Relaxed surfaces of CaAl2Pt2 (I4/mmm)

Miller indices refer to the conventional cell with roughly a = 4.1 Å, c = 11.3 Å. A slab's termination, or an adsorbate's site, needn't be the most stable one. Unless it was free, the lattice is the bulk crystal's, which may come from another functional.

A (103) slab (12 Al, 6 Ca and 12 Pt atoms), relaxed in r2SCAN:
30
Lattice="4.073 0 0 -2.0365 8.315 0 0 0 30.2155" pbc="T T F"
Al 2.037 1.862 7.639
Pt 0 7.692 7.894
Ca 2.037 5.24 8.204
Pt 0 2.822 8.598
Al 0 0.349 8.875
Al 0 7.193 10.287
Pt 0 4.72 10.555
Ca 2.037 2.315 10.982
Pt 2.037 8.199 11.336
Al 2.037 5.715 11.647
Al 0 4.228 13.024
Pt 0 1.742 13.348
Ca 0 7.644 13.733
Pt 2.037 5.219 14.104
Al 2.037 2.739 14.414
Al 0 1.257 15.801
Pt 2.037 7.092 16.111
Ca 0 4.667 16.483
Pt 2.037 2.254 16.867
Al 0 8.083 17.192
Al 2.037 6.596 18.568
Pt 2.037 4.112 18.88
Ca 0 1.681 19.234
Pt 0 7.591 19.66
Al 0 5.118 19.929
Al 2.037 3.647 21.341
Pt 2.037 1.174 21.617
Ca 2.037 7.071 22.011
Pt 0 4.619 22.322
Al 0 2.134 22.576

A (001) slab (6 Al, 3 Ca and 6 Pt atoms), relaxed in r2SCAN with the first 7 atoms held:
15
Lattice="4.073 0 0 0 4.073 0 0 0 30.5803" pbc="T T F"
Pt 0 0 11.79
Ca 2.037 2.037 13.15
Pt 0 0 14.511
Al 2.037 0 15.97
Al 0 2.037 15.97
Pt 2.037 2.037 17.43
Ca 0 0 18.79
Ca 0 0 7.757
Pt 2.037 2.037 8.877
Al 2.037 0 10.336
Al 0 2.037 10.336
Pt 2.037 2.037 20.191
Al 2.037 0 21.651
Al 0 2.037 21.651
Pt 0 0 23.023

A (101) slab (16 Al, 8 Ca and 16 Pt atoms), relaxed in r2SCAN:
40
Lattice="4.073 0 0 0 11.9933 0 0 0 30.3437" pbc="T T F"
Ca 0 11.927 7.806
Al 2.037 2.739 8.56
Al 0 8.687 8.614
Pt 0 4.018 9.021
Pt 2.037 10.004 8.998
Pt 2.037 0.63 9.866
Pt 0 6.536 9.871
Al 2.037 7.902 10.349
Al 0 2.009 10.423
Ca 2.037 4.61 11.353
Ca 0 10.623 11.352
Al 2.037 1.259 12.309
Al 0 7.233 12.271
Pt 0 2.64 12.832
Pt 2.037 8.599 12.762
Pt 0 5.184 13.728
Pt 2.037 11.18 13.72
Al 0 0.559 14.222
Al 2.037 6.563 14.212
Ca 0 9.218 15.13
Ca 2.037 3.239 15.214
Al 0 5.894 16.132
Al 2.037 11.898 16.122
Pt 0 1.277 16.624
Pt 2.037 7.273 16.616
Pt 2.037 9.817 17.512
Pt 0 3.858 17.582
Al 0 11.198 18.035
Al 2.037 5.224 18.072
Ca 2.037 1.834 18.992
Ca 0 7.847 18.991
Al 2.037 10.448 19.921
Al 0 4.555 19.995
Pt 2.037 5.921 20.473
Pt 0 11.827 20.477
Pt 0 2.453 21.345
Pt 2.037 8.439 21.323
Al 2.037 3.77 21.73
Al 0 9.718 21.784
Ca 2.037 0.53 22.538

A (112) slab (12 Al, 6 Ca and 12 Pt atoms), relaxed in r2SCAN:
30
Lattice="5.7601 0 0 0 6.333 0 0 0 29.0823" pbc="T T F"
Pt 0 3.822 7.767
Ca 2.88 5.001 8.143
Al 1.398 1.896 8.17
Al 4.362 1.896 8.17
Pt 0 6.276 8.745
Pt 2.88 2.504 10.085
Al 1.437 0.551 10.712
Al 4.323 0.551 10.712
Ca 0 3.745 10.674
Pt 2.88 4.93 11.301
Pt 0 1.187 12.669
Ca 2.88 2.41 13.238
Al 1.44 5.559 13.255
Al 4.32 5.559 13.255
Pt 0 3.609 13.888
Pt 2.88 6.222 15.194
Ca 0 1.087 15.844
Al 1.44 4.272 15.828
Al 4.32 4.272 15.828
Pt 2.88 2.311 16.414
Pt 0 4.901 17.781
Al 1.443 2.947 18.37
Al 4.317 2.947 18.37
Ca 2.88 6.085 18.408
Pt 0 0.993 18.998
Pt 2.88 3.555 20.337
Al 1.482 1.602 20.913
Al 4.278 1.602 20.913
Ca 0 4.829 20.94
Pt 2.88 6.008 21.315

A (104) slab (18 Al, 9 Ca and 18 Pt atoms), relaxed in r2SCAN with the first 20 atoms held:
45
Lattice="4.073 0 0 0 19.8161 0 0 0 25.5353" pbc="T T F"
Al 2.037 1.467 11.029
Ca 0 6.422 11.029
Pt 2.037 8.87 10.988
Al 2.037 11.376 11.029
Pt 2.037 3.973 11.07
Pt 0 17.104 12.147
Al 0 9.701 12.188
Pt 0 12.207 12.229
Ca 2.037 14.655 12.188
Al 0 19.609 12.188
Ca 0 3.073 13.347
Pt 2.037 5.522 13.306
Al 2.037 8.027 13.347
Al 2.037 17.935 13.347
Pt 2.037 0.624 13.388
Al 0 6.353 14.507
Pt 0 8.858 14.547
Ca 2.037 11.307 14.507
Pt 0 13.755 14.466
Al 0 16.261 14.507
Pt 0 4.019 7.598
Al 0 6.515 7.675
Ca 2.037 1.708 7.768
Al 2.037 4.852 8.709
Ca 0 9.76 8.743
Pt 2.037 12.212 8.731
Pt 2.037 7.328 8.758
Al 2.037 14.707 8.833
Pt 0 0.651 9.832
Al 0 13.019 9.847
Al 0 3.154 9.891
Pt 0 15.5 9.939
Ca 2.037 17.966 9.905
Pt 2.037 2.218 15.602
Pt 2.037 17.107 15.63
Al 2.037 4.708 15.681
Al 2.037 14.606 15.682
Ca 0 19.568 15.652
Al 0 3.024 16.693
Pt 0 10.476 16.736
Pt 0 5.516 16.8
Ca 2.037 8.019 16.792
Al 0 12.976 16.849
Al 2.037 11.285 17.813
Pt 2.037 13.723 17.969

A (105) slab (24 Al, 12 Ca and 24 Pt atoms), relaxed in r2SCAN:
60
Lattice="4.073 0 0 0 23.2805 0 0 0 26.8614" pbc="T T F"
Ca 0 0.169 7.731
Pt 2.037 2.482 7.811
Pt 0 14.133 7.763
Al 2.037 4.962 8.144
Al 0 16.54 8.198
Al 0 3.197 9.008
Al 2.037 14.755 8.964
Pt 0 5.656 9.292
Pt 2.037 17.215 9.348
Ca 2.037 8.064 9.478
Ca 0 19.675 9.498
Pt 0 10.481 9.744
Pt 2.037 22.169 9.669
Al 0 12.982 9.928
Al 2.037 1.376 9.995
Al 2.037 11.213 10.924
Al 0 22.843 10.942
Pt 0 2.054 11.245
Pt 2.037 13.684 11.218
Ca 2.037 4.527 11.5
Ca 0 16.147 11.517
Pt 0 6.977 11.65
Pt 2.037 18.612 11.656
Al 2.037 21.075 11.928
Al 0 9.44 11.954
Al 2.037 7.67 12.946
Al 0 19.305 12.939
Pt 2.037 10.171 13.203
Pt 0 21.806 13.206
Ca 2.037 0.953 13.439
Ca 0 12.59 13.423
Pt 0 3.372 13.659
Pt 2.037 15.018 13.655
Al 0 5.874 13.915
Al 2.037 17.518 13.923
Al 2.037 4.103 14.907
Al 0 15.749 14.934
Pt 2.037 6.567 15.211
Pt 0 18.211 15.205
Ca 2.037 20.677 15.345
Ca 0 9.017 15.361
Pt 2.037 11.49 15.617
Pt 0 23.139 15.643
Al 0 2.33 15.937
Al 2.037 13.981 15.92
Al 2.037 0.562 16.933
Al 0 12.167 16.866
Pt 2.037 3.062 17.117
Pt 0 14.655 17.192
Ca 0 5.479 17.383
Ca 2.037 17.148 17.363
Pt 0 19.609 17.513
Pt 2.037 7.887 17.57
Al 2.037 10.346 17.853
Al 0 22.069 17.898
Al 0 8.582 18.717
Al 2.037 20.284 18.663
Pt 0 11.061 19.05
Ca 2.037 13.374 19.13
Pt 2.037 22.691 19.098

A (102) slab (28 Al, 14 Ca and 28 Pt atoms), relaxed in r2SCAN:
70
Lattice="4.073 0 0 0 27.8286 0 0 0 26.5771" pbc="T T F"
Al 2.037 16.156 7.639
Al 2.037 2.309 7.719
Ca 2.037 19.474 7.78
Pt 2.037 13.778 8.369
Pt 0 17.299 8.397
Pt 2.037 27.739 8.433
Pt 0 3.373 8.527
Al 0 14.919 9.136
Al 0 1.039 9.22
Ca 0 11.453 9.163
Ca 0 25.426 9.21
Al 0 8.041 9.29
Al 0 21.991 9.258
Pt 0 5.63 9.924
Pt 0 19.603 9.934
Pt 2.037 9.194 10.03
Pt 2.037 23.139 10.013
Al 2.037 6.807 10.736
Al 2.037 13.797 10.819
Ca 2.037 17.3 10.841
Al 2.037 20.785 10.832
Ca 2.037 3.379 10.889
Al 2.037 27.71 10.885
Pt 2.037 11.434 11.566
Pt 0 14.993 11.639
Pt 2.037 25.33 11.609
Pt 0 1.075 11.722
Al 0 5.648 12.422
Ca 0 9.154 12.429
Al 0 12.62 12.448
Al 0 19.579 12.456
Ca 0 23.068 12.477
Al 0 26.52 12.494
Pt 0 3.305 13.324
Pt 2.037 6.836 13.253
Pt 0 17.205 13.258
Pt 2.037 20.765 13.319
Ca 2.037 0.987 14.148
Al 2.037 11.449 14.083
Ca 2.037 14.901 14.1
Al 2.037 18.39 14.121
Al 2.037 25.35 14.129
Al 2.037 4.494 14.155
Pt 2.037 9.066 14.855
Pt 2.037 22.976 14.938
Pt 0 12.64 14.968
Pt 0 26.536 15.011
Ca 0 6.762 15.689
Al 0 10.26 15.693
Al 0 17.185 15.746
Ca 0 20.67 15.737
Al 0 3.334 15.841
Al 0 24.173 15.758
Pt 0 0.947 16.548
Pt 0 14.83 16.565
Pt 2.037 18.367 16.643
Pt 2.037 4.511 16.653
Al 2.037 2.1 17.287
Al 2.037 15.979 17.32
Al 2.037 9.102 17.357
Ca 2.037 12.544 17.367
Al 2.037 23.05 17.441
Ca 2.037 26.517 17.414
Pt 2.037 6.768 18.05
Pt 0 10.231 18.144
Pt 2.037 20.67 18.18
Pt 0 24.191 18.208
Ca 0 18.496 18.797
Al 0 7.832 18.858
Al 0 21.814 18.938
